Relaxed surfaces of Cs2GaAlSe3S (C2/c)

Miller indices refer to the conventional cell with roughly a = 11.0 Å, b = 11.0 Å, c = 16.8 Å, beta = 99.4°. A slab's termination, or an adsorbate's site, needn't be the most stable one. Unless it was free, the lattice is the bulk crystal's, which may come from another functional.

A (001) slab (4 Al, 8 Cs, 4 Ga, 4 S and 12 Se atoms), relaxed in r2SCAN:
32
Lattice="7.7573 0 0 0.001 7.7573 0 0 0 30.1971" pbc="T T F"
Se 6.769 3.894 8.13
S 2.915 3.89 8.341
Cs 6.78 0.02 8.584
Cs 2.903 7.717 8.579
Ga 0.964 3.894 9.606
Al 4.828 3.893 9.594
Se 1.03 1.884 10.946
Se 4.772 1.906 10.935
Se 1.006 5.888 10.971
Se 4.799 5.863 10.959
Ga 6.777 1.921 12.244
Al 6.777 5.85 12.277
Cs 2.892 3.87 13.417
Cs 2.926 0.031 13.476
S 6.779 7.75 13.575
Se 6.78 3.888 13.723
Se 2.915 5.806 16.474
S 2.916 1.944 16.622
Cs 6.768 1.906 16.721
Cs 6.803 5.824 16.78
Al 2.918 3.844 17.92
Ga 2.917 0.015 17.954
Se 0.931 3.805 19.226
Se 4.896 3.831 19.238
Se 4.922 0.031 19.262
Se 0.907 0.053 19.251
Ga 0.973 5.799 20.591
Al 4.867 5.8 20.603
Cs 2.914 1.916 21.613
Cs 6.792 1.977 21.618
S 6.78 5.804 21.856
Se 2.926 5.8 22.067

A (10-1) slab (12 Al, 24 Cs, 12 Ga, 12 S and 36 Se atoms), relaxed in r2SCAN:
96
Lattice="10.9697 0 0 0 18.5101 0 0 0 31.2613" pbc="T T F"
Se 9.281 4.538 8.127
Se 7.173 13.793 8.127
Cs 6.681 2.452 9.231
Cs 9.774 11.707 9.231
Ga 8.247 6.221 9.308
Ga 8.208 15.476 9.308
Cs 3.14 8.357 9.537
Se 9.167 8.352 9.546
Cs 2.345 17.612 9.537
Se 7.288 17.607 9.546
S 0.862 2.193 9.834
S 4.623 11.448 9.834
Al 10.546 3.901 10.146
Al 5.909 13.156 10.146
Se 6.218 5.9 10.482
Se 10.237 15.155 10.482
Se 0.877 5.816 10.791
Se 4.608 15.071 10.791
Al 10.478 7.626 11.461
Al 5.977 16.881 11.461
Cs 3.485 3.539 11.753
Cs 2 12.794 11.753
Cs 10.268 0.06 12.016
Se 8.903 3.41 11.953
Cs 6.187 9.315 12.016
Se 7.552 12.665 11.953
S 4.75 0.194 12.054
S 0.735 9.45 12.054
Ga 7.552 5.327 12.521
Ga 8.903 14.582 12.521
Se 3.504 7.047 13.045
Se 1.981 16.302 13.045
Se 8.956 7.133 13.238
Se 7.499 16.388 13.238
Ga 2.131 8.846 13.832
Ga 3.354 18.101 13.832
Cs 0.724 4.844 14.293
S 6.149 4.751 14.263
S 10.305 14.006 14.263
Cs 4.761 14.099 14.293
Cs 7.528 1.306 14.545
Se 2.011 1.53 14.462
Cs 8.927 10.561 14.545
Se 3.474 10.785 14.462
Al 4.848 6.523 14.934
Al 0.637 15.779 14.934
Se 0.647 8.287 15.631
Se 6.28 8.287 15.631
Se 4.837 17.542 15.631
Se 10.175 17.542 15.631
Al 0.637 0.796 16.327
Al 4.848 10.051 16.327
Cs 8.927 6.013 16.716
Cs 7.528 15.268 16.716
Se 3.474 5.789 16.799
Se 2.011 15.044 16.799
Cs 4.761 2.475 16.969
S 10.305 2.568 16.998
Cs 0.724 11.73 16.969
S 6.149 11.823 16.998
Ga 2.131 7.728 17.43
Ga 3.354 16.983 17.43
Se 7.499 0.186 18.024
Se 8.956 9.441 18.024
Se 1.981 0.272 18.216
Se 3.504 9.527 18.216
Ga 8.903 1.992 18.74
Ga 7.552 11.247 18.74
S 0.735 7.125 19.207
Cs 6.187 7.259 19.246
S 4.75 16.38 19.207
Cs 10.268 16.514 19.246
Se 7.552 3.909 19.308
Se 8.903 13.164 19.308
Cs 2 3.78 19.508
Cs 3.485 13.035 19.508
Al 10.478 8.948 19.801
Al 5.977 18.203 19.801
Se 4.608 1.503 20.47
Se 0.877 10.758 20.47
Se 10.237 1.419 20.779
Se 6.218 10.674 20.779
Al 5.909 3.418 21.116
Al 10.546 12.673 21.116
S 4.623 5.126 21.427
S 0.862 14.381 21.427
Cs 3.14 8.217 21.725
Se 9.167 8.222 21.716
Cs 2.345 17.472 21.725
Se 7.288 17.477 21.716
Ga 8.208 1.098 21.953
Cs 9.774 4.867 22.03
Ga 8.247 10.353 21.953
Cs 6.681 14.122 22.03
Se 7.173 2.781 23.135
Se 9.281 12.036 23.135

A (110) slab (8 Al, 16 Cs, 8 Ga, 8 S and 24 Se atoms), relaxed in r2SCAN:
64
Lattice="7.7573 0 0 -1.9368 16.6915 0 0 0 30.9629" pbc="T T F"
Se 1.856 13.157 8.184
Se 5.88 13.166 8.155
Cs 5.692 2.345 8.699
S 1.993 2.233 8.939
Ga 3.868 14.022 8.92
Cs 1.935 7.31 9.615
Cs 5.878 7.481 9.912
Se 3.846 10.259 10.031
S 0.005 10.383 10.049
Al 1.876 11.697 10.086
Ga 5.85 11.71 10.083
Cs -0.014 15.674 10.101
Se 3.878 15.758 10.542
Al 1.97 3.234 10.845
Se -0.027 4.62 10.966
Se 3.931 4.672 11.001
Se 1.869 12.857 12.172
Se 5.875 12.862 12.195
Al 3.867 14.123 12.382
Se 1.966 1.683 12.744
Cs 5.84 1.957 12.747
Ga -0.017 5.692 13.119
Al 3.916 5.736 13.135
S 5.814 7.037 13.343
Se 1.948 7.186 13.286
Cs -0.023 10.188 13.82
Cs 3.883 10.218 13.853
Cs 0.02 15.168 14.286
S 3.874 15.251 14.353
Ga 1.958 2.938 14.805
Se -0.064 4.221 15
Se 3.963 4.247 14.984
Se 1.857 12.445 15.979
Se 5.885 12.471 15.963
Ga 3.862 13.753 16.158
S 1.947 1.441 16.61
Cs 5.801 1.524 16.677
Cs 1.937 6.473 17.11
Cs 5.843 6.504 17.143
S 0.007 9.655 17.62
Se 3.872 9.505 17.676
Al 1.905 10.955 17.828
Ga 5.838 10.999 17.844
Cs -0.02 14.735 18.216
Se 3.855 15.009 18.219
Al 1.954 2.568 18.581
Se -0.055 3.83 18.768
Se 3.952 3.834 18.791
Se 1.89 12.019 19.962
Se 5.847 12.072 19.997
Al 3.85 13.458 20.118
Se 1.942 0.933 20.421
Cs 5.835 1.017 20.862
Ga -0.029 4.982 20.88
Al 3.944 4.995 20.877
S 5.816 6.309 20.914
Se 1.974 6.433 20.932
Cs -0.057 9.21 21.051
Cs 3.885 9.381 21.348
Ga 1.952 2.669 22.043
S 3.828 14.458 22.024
Cs 0.128 14.347 22.264
Se -0.059 3.526 22.808
Se 3.965 3.535 22.779

A (10-2) slab (12 Al, 24 Cs, 12 Ga, 12 S and 36 Se atoms), relaxed in r2SCAN with the first 48 atoms held:
96
Lattice="10.9697 0 0 0 25.3698 0 0 0 31.3198" pbc="T T F"
S 0.688 10.117 13.675
S 10.281 22.802 13.675
Al 10.317 8.249 13.777
Cs 6.171 10.028 13.771
Al 0.652 20.933 13.777
Cs 4.799 22.713 13.771
Se 0.767 6.342 13.868
Se 6.073 6.342 13.868
Se 4.896 19.027 13.868
Se 10.203 19.027 13.868
Cs 6.171 2.657 13.964
Al 10.317 4.436 13.958
Cs 4.799 15.342 13.964
Al 0.652 17.121 13.958
S 0.688 2.568 14.06
S 10.281 15.253 14.06
Se 3.444 12.3 15.359
Se 7.525 24.985 15.359
Se 3.453 8.334 15.619
Ga 2.056 10.279 15.571
Cs 8.918 12.171 15.568
Se 7.517 21.019 15.619
Ga 8.913 22.964 15.571
Cs 2.052 24.856 15.568
Ga 7.541 6.558 15.749
Se 8.938 8.503 15.701
Ga 3.428 19.243 15.749
Se 2.032 21.188 15.701
Cs 3.433 4.666 15.752
Cs 7.537 17.351 15.752
Se 8.929 4.537 15.96
Se 2.04 17.222 15.96
S 4.796 1.584 17.26
S 6.173 14.269 17.26
Cs 10.284 1.495 17.356
Al 4.833 12.401 17.362
Cs 0.686 14.18 17.356
Al 6.137 25.086 17.362
Cs 0.686 6.809 17.549
Al 4.833 8.589 17.542
Se 0.589 10.495 17.452
Se 6.252 10.495 17.452
Cs 10.284 19.494 17.549
Al 6.137 21.273 17.542
Se 4.718 23.18 17.452
Se 10.381 23.18 17.452
S 6.173 6.72 17.645
S 4.796 19.405 17.645
Cs 3.839 16.505 7.484
Se 7.366 16.927 8.278
Se 7.174 12.828 8.357
Ga 8.221 14.823 8.862
Se 10.249 14.858 10.077
Cs 9.703 11.169 10.227
Cs 10.505 18.477 10.195
S 4.772 18.752 10.158
Se 4.69 14.958 10.414
Al 6.052 16.917 10.368
Al 5.951 12.913 10.509
S 4.68 11.205 10.845
Se 8.907 8.233 11.816
Se 2.016 20.88 11.767
Se 8.923 4.176 11.942
Cs 3.147 8.206 11.895
Se 2.026 16.856 12.037
Ga 3.357 18.874 12.007
Cs 2.012 13.138 12.115
Se 7.606 17.088 12.147
Cs 7.668 20.67 12.084
Ga 8.943 15.095 12.19
Ga 7.956 6.176 12.442
Se 7.569 13.126 12.378
Se 8.886 16.396 18.942
Ga 8.499 23.346 18.878
Ga 7.512 14.427 19.13
Cs 8.787 8.852 19.236
Se 8.849 12.434 19.172
Cs 3.473 16.384 19.204
Ga 2.128 10.648 19.313
Se 3.459 12.666 19.283
Cs 2.338 21.316 19.425
Se 7.532 25.346 19.378
Se 7.547 21.289 19.504
Se 3.469 8.642 19.552
S 0.805 18.317 20.475
Al 10.504 16.609 20.811
Se 0.795 14.564 20.906
Al 10.402 12.605 20.952
Cs 5.949 11.045 21.125
Cs 6.751 18.353 21.093
S 0.712 10.77 21.161
Se 6.205 14.664 21.243
Ga 8.234 14.699 22.458
Se 9.089 12.595 23.042
Se 9.281 16.694 22.963
Cs 1.645 13.017 23.836
